Relaxed structures from a DFT study of Ge on Si's site next to N on O's site in SiO2 (P3221)

They can include metastable forms, forms that only their symmetry keeps from distorting, and reference structures, such as a clean host or a free molecule. Many lattices were held, and may come from another functional. Learned potentials proposed many of the starting structures, and made any amorphous part.

A supercell with the defect (1 Ge, 1 N, 95 O and 47 Si atoms, charge +1, net moment 2 μB), relaxed in HSE06:
144
Lattice="-12.2981 4.2602 0 -2.4596 -12.7805 0 7.3788 4.2602 10.8321" pbc="T T T"
Si -8.491 -6.275 0.007
Si -3.653 -6.195 0.021
Si -11 -2.024 0.005
Si -6.086 -1.991 -0.001
Si -1.168 -2.003 0.01
Si -8.533 2.248 0.009
Ge -13.369 -6.431 0.112
O -4.574 -10.3 0.618
O -2.155 -6.058 0.584
O -7.037 -6.003 0.639
O -4.628 -1.773 0.647
O -12.009 2.512 0.647
O -7.076 2.486 0.646
O -11.828 -5.963 0.653
O -9.557 -1.774 0.663
O -12.022 -2.541 1.145
O -9.445 -6.817 1.199
O -4.602 -6.719 1.202
O -7.088 -2.502 1.154
O -2.173 -2.5 1.171
O -9.549 1.761 1.162
O -4.597 1.792 1.168
O -2.166 -11.099 1.345
Si -6.073 -6.502 1.832
Si -1.174 -6.535 1.784
Si -8.533 -2.255 1.814
Si -3.634 -2.276 1.813
Si -11.008 1.994 1.802
Si -6.062 2.009 1.806
Si -3.677 -10.794 1.866
Si -10.883 -6.555 1.854
O -11.542 -7.911 2.412
O -1.716 -7.935 2.385
O 0.761 -3.647 2.435
O -6.582 -7.896 2.451
O -4.146 -3.664 2.453
O -9.04 -3.635 2.47
O -6.566 0.627 2.46
O -1.768 0.616 2.473
O -1.113 -5.415 2.937
O -3.609 -9.645 2.988
O -10.836 -5.463 3.026
O -6.025 -5.397 3.002
O -3.586 -1.176 2.994
O -8.45 -1.126 2.963
O 1.355 -1.143 2.959
O -6.007 3.136 2.958
Si -7.524 -8.515 3.608
Si -2.627 -8.517 3.595
Si -9.947 -4.268 3.64
Si -5.076 -4.259 3.632
Si -0.171 -4.277 3.591
Si -7.512 0.009 3.61
Si -2.664 -0.034 3.647
Si -10.014 4.264 3.594
O -8.459 -7.37 4.248
O -3.518 -7.34 4.22
O -10.945 -3.162 4.247
O 1.362 1.152 4.235
O -6.005 -3.111 4.272
O -1.098 -3.144 4.257
O -3.591 1.102 4.305
O -8.449 1.151 4.256
O -1.683 -9.138 4.742
O 0.768 -4.914 4.737
O -9.004 -4.852 4.809
O -4.149 -4.874 4.801
O -6.588 -0.608 4.783
O -1.685 -0.643 4.773
O -4.133 3.632 4.765
O -9.077 3.655 4.753
Si -8.522 -6.264 5.422
Si -3.608 -6.26 5.414
Si 1.278 -6.289 5.39
Si -6.065 -1.987 5.423
Si -1.149 -2.019 5.412
Si -8.535 2.288 5.393
Si -3.622 2.258 5.428
Si 1.293 2.265 5.403
O -9.549 -1.795 6.013
O 0.317 -1.775 6.038
O 2.748 2.506 6.046
O -7.076 2.585 6.016
O -7.066 -6.058 6.069
O -2.162 -6.011 6.074
O -4.614 -1.759 6.079
O -2.169 2.484 6.073
O -4.607 -6.829 6.547
O 0.295 -6.771 6.57
O -7.074 -2.461 6.599
O -2.14 -2.503 6.589
O 2.793 -2.479 6.588
O -4.634 1.792 6.602
O 0.291 1.763 6.562
O -7.087 6.022 6.565
Si -6.055 -6.589 7.202
Si -1.153 -6.518 7.226
Si -8.559 -2.285 7.175
Si -3.597 -2.269 7.223
Si 1.317 -2.245 7.211
Si -1.156 1.995 7.23
Si 3.756 2.011 7.204
Si -6.092 2.09 7.181
O -6.693 0.697 7.788
O -1.676 -7.893 7.874
O -4.109 -3.663 7.852
O -9.041 -3.635 7.884
O 0.824 -3.633 7.86
O -1.667 0.613 7.887
O 3.238 0.634 7.857
O -4.136 4.828 7.861
O 3.736 -5.368 8.323
O -5.952 -5.479 8.368
O -1.053 -5.396 8.381
O -3.544 -1.161 8.399
O 1.377 -1.126 8.372
O -6.048 3.135 8.399
O -1.079 3.116 8.387
O 3.83 3.131 8.363
Si 4.547 -4.107 8.832
Si 2.304 -8.526 9.029
Si -5.03 -4.329 8.986
Si -0.112 -4.259 9.018
Si -2.597 -0.02 9.041
Si 2.292 0.033 9.014
Si -5.075 4.254 9.04
Si -0.152 4.264 9.03
O -6.054 -3.208 9.588
O 1.376 -7.381 9.672
O -1.045 -3.122 9.671
O 3.707 -3.062 9.663
O -3.555 1.106 9.684
O 1.35 1.169 9.65
O -5.997 5.401 9.682
O -1.096 5.404 9.667
N -6.7 -0.636 10.074
O -4.128 -4.876 10.202
O 0.837 -4.873 10.172
O -1.68 -0.646 10.212
O 3.225 -0.565 10.197
O -4.152 3.61 10.192
O 5.694 3.635 10.19
O 0.778 3.658 10.202
Si 1.322 -6.259 10.827
